Relaxed surfaces of KNbCu2S4 (Ama2)

Miller indices refer to the conventional cell with roughly a = 7.5 Å, b = 18.2 Å, c = 5.5 Å. A slab's termination, or an adsorbate's site, needn't be the most stable one. Unless it was free, the lattice is the bulk crystal's, which may come from another functional.

A (010) slab (8 Cu, 4 K, 4 Nb and 16 S atoms), relaxed in r2SCAN:
32
Lattice="5.5031 0 0 0 7.4442 0 0 0 32.438" pbc="T T F"
S 4.054 5.583 7.778
K 3.999 1.861 8.594
Nb 5.49 5.583 9.529
S 1.346 0.006 9.652
S 1.346 3.716 9.652
Cu 2.745 5.583 9.674
S 4.211 5.583 11.486
Cu 0.108 0.001 11.603
Cu 0.108 3.721 11.603
S 4.202 1.861 11.744
S 1.357 0.004 13.548
S 1.357 3.719 13.548
Cu 2.751 1.861 13.551
Nb 0.003 1.861 13.669
K 4.113 5.583 14.88
S 4.086 1.861 15.458
S 1.334 5.583 16.98
K 1.362 1.861 17.558
Nb 2.755 5.583 18.769
S 4.109 3.726 18.89
Cu 0 5.583 18.887
S 4.109 7.441 18.89
S 1.451 5.583 20.694
Cu 2.86 -0.001 20.835
Cu 2.86 3.723 20.835
S 1.46 1.861 20.952
Cu 5.497 1.861 22.764
S 4.097 3.729 22.786
S 4.097 7.438 22.786
Nb 2.739 1.861 22.909
K 1.248 5.583 23.844
S 1.302 1.861 24.66
